Relaxed structures: In0.875Ga0.125As/AlAs0.625Sb0.375 on In0.375Al0.625As(001)

Each layer is strained to the substrate's lattice, and an alloy is one quasirandom cell.

A superlattice of the two layers (Al24As41Ga3In21Sb7), relaxed in r2SCAN:
96
Lattice="8.235 0 0 0 8.235 0 0 0 36.3827" pbc="T T T"
In 0.005 0.01 0.655
In 4.112 0.088 0.741
Ga 4.113 4.043 0.746
In 0.005 4.106 0.678
As 2.137 4.081 2.216
As 6.097 4.09 2.196
As 2.032 0.027 2.301
As 6.202 0.017 2.28
In 2.074 6.153 3.828
In 6.16 6.152 3.818
In 2.052 2.077 3.914
In 6.183 2.076 3.869
As 4.122 6.173 5.438
As 8.229 6.163 5.418
As 4.142 2.056 5.489
As 8.211 2.065 5.507
In 4.146 4.137 7.062
In 8.207 4.148 7.073
In 4.143 8.209 7.065
In 8.206 8.198 7.076
As 2.063 4.118 8.615
As 2.071 8.232 8.637
As 6.172 4.216 8.718
As 6.158 8.13 8.74
In 2.086 2.073 10.22
In 6.157 2.07 10.221
In 2.081 6.161 10.22
Ga 6.157 6.157 10.226
As 8.14 6.177 11.676
As 0.004 2.05 11.773
As 4.213 6.087 11.763
As 4.122 2.149 11.864
Ga 4.141 4.143 13.302
In 8.218 4.14 13.313
In 4.139 8.207 13.322
In 8.214 8.205 13.327
As 6.076 4.129 14.822
As 2.163 4.151 14.779
As 2.062 8.207 14.896
As 6.173 8.224 14.941
In 2.095 2.094 16.415
In 6.142 2.093 16.464
In 2.08 6.144 16.482
In 6.157 6.142 16.496
As 0.014 2.089 18.018
As 4.104 2.073 18.107
As 0.005 6.146 18.087
As 4.114 6.16 18.132
Al 0.005 0.027 19.381
Al 4.114 0.004 19.454
Al 0.005 4.088 19.454
Al 4.113 4.112 19.502
As 2.033 0.018 20.805
As 6.202 0.02 20.796
As 2.039 4.097 20.878
As 6.196 4.096 20.869
Al 1.968 6.204 22.194
Al 6.266 6.204 22.187
Al 2.048 2.027 22.263
Al 6.187 2.027 22.259
As 4.119 1.994 23.653
As 8.234 2.017 23.661
Sb 4.119 6.213 23.714
As 8.233 6.229 23.666
Al 8.234 4.119 24.965
Al 8.234 0.015 25.147
Al 4.118 3.973 25.089
Al 4.118 0.119 25.267
As 2.018 0.053 26.617
As 6.216 0.053 26.618
Sb 2.015 4.083 26.637
Sb 6.22 4.083 26.638
Al 2.052 6.299 28.067
Al 6.182 6.299 28.068
Al 1.934 1.952 28.195
Al 6.3 1.952 28.195
As -0.001 2 29.717
Sb 4.117 2.018 29.681
Sb -0.001 6.216 29.702
Sb 4.117 6.221 29.687
Al 8.234 4.001 31.161
Al 8.234 0.1 31.277
Al 4.118 4.112 31.261
Al 4.118 0.008 31.353
As 2.025 4.081 32.607
As 6.209 4.082 32.61
As 2.042 0.038 32.702
As 6.192 0.038 32.705
Al 1.958 6.15 33.986
Al 6.275 6.15 33.992
Al 2.075 2.092 34.104
Al 6.16 2.092 34.108
As 0.001 2.071 35.43
As 0.003 6.165 35.44
As 4.115 2.163 35.528
Sb 4.113 6.087 35.502
